Relaxed structures from a DFT study of the aqueous cleavage of the Si-N bond of Si(OH)3-NHSiH3 (a cluster model of silicon nitride) by H2PO4⁻; 3 further explicit waters

They can include metastable forms and fragments. Learned potentials proposed many of the starting structures.

The reactants' complex (15 H, 1 N, 10 O, 1 P and 2 Si atoms, charge -1, singlet), relaxed in B3LYP-D4 in a continuum of water:
29
pbc="F F F"
O 0.523 -0.321 -1.209
Si 0.019 1.247 -1.003
O -0.392 1.454 0.571
O -1.2 1.475 -2.059
N 1.234 2.41 -1.298
Si 2.244 3.234 -0.155
O -3.31 -1.399 0.238
P -1.999 -1.816 0.831
O -1.295 -0.809 1.713
O -2.284 -3.169 1.645
O -0.99 -2.317 -0.303
O 2.65 -0.922 0.272
O -3.151 -0.349 -2.244
O 1.239 -1.257 2.56
H 1.36 -0.554 -0.709
H -0.746 0.656 1.045
H -1.91 0.779 -2.145
H -0.43 -1.584 -0.691
H 2.905 2.28 0.774
H 1.49 4.209 0.676
H 3.283 3.965 -0.921
H 1.284 -2.156 2.918
H -1.513 -3.509 2.13
H 1.43 2.618 -2.278
H 2.193 -1.055 1.145
H -3.234 -0.761 -1.343
H -2.898 -1.077 -2.831
H 3.204 -0.135 0.395
H 0.295 -1.138 2.276

The products' complex (15 H, 1 N, 10 O, 1 P and 2 Si atoms, charge -1, singlet), relaxed in B3LYP-D4 in a continuum of water:
29
pbc="F F F"
O 1.758 1.184 1.982
Si 0.404 1.432 1.112
O -0.786 2.077 2.032
O 0.612 2.514 -0.077
N -3.393 -1.103 -0.15
Si -3.585 0.305 -1.183
O -0.111 -0.021 0.533
P 0.177 -1.169 -0.551
O 1.511 -1.808 -0.244
O -0.957 -2.223 -0.22
O 0.007 -0.589 -1.926
O 1.796 1.46 -2.228
O 2.499 -1.376 2.226
O 3.629 -0.125 -0.829
H 2.05 0.244 2.143
H -0.927 1.711 2.917
H 1.088 2.207 -0.902
H -4.035 -1.871 -0.367
H -3.327 -0.126 -2.576
H -4.947 0.897 -1.111
H -2.598 1.319 -0.754
H 1.127 0.732 -2.283
H -1.899 -1.815 -0.226
H 2.565 1.008 -1.81
H -3.492 -0.904 0.85
H 2.12 -1.658 1.352
H 1.991 -1.861 2.894
H 3.814 0.321 0.011
H 2.907 -0.765 -0.614

An intermediate (15 H, 1 N, 10 O, 1 P and 2 Si atoms, charge -1, singlet), relaxed in B3LYP-D4 in a continuum of water:
29
pbc="F F F"
O 1.244 0.596 0.485
Si -0.419 0.619 0.48
O -1.223 1.772 -0.402
O -1.25 -0.245 1.649
N -0.257 2.051 1.892
Si 0.146 3.699 1.298
O -0.048 -0.919 -3.174
P 0.234 -1.425 -1.783
O 1.69 -1.385 -1.345
O -0.631 -0.658 -0.722
O -0.318 -2.926 -1.725
O -1.719 1.191 -3.049
O 2.294 -2.752 0.913
O -0.163 -3.906 0.753
H 1.619 -0.063 -0.144
H -1.424 1.544 -1.343
H -1.514 -1.125 1.345
H -1.146 2.077 2.404
H 1.072 3.602 0.156
H 0.809 4.419 2.412
H -1.113 4.382 0.946
H 2.125 -2.238 0.079
H 0.433 1.726 2.578
H -1.096 0.423 -3.167
H -1.37 1.891 -3.62
H 0.722 -3.506 0.961
H 2.386 -2.079 1.604
H -0.293 -3.324 -0.804
H -0.793 -3.44 1.324
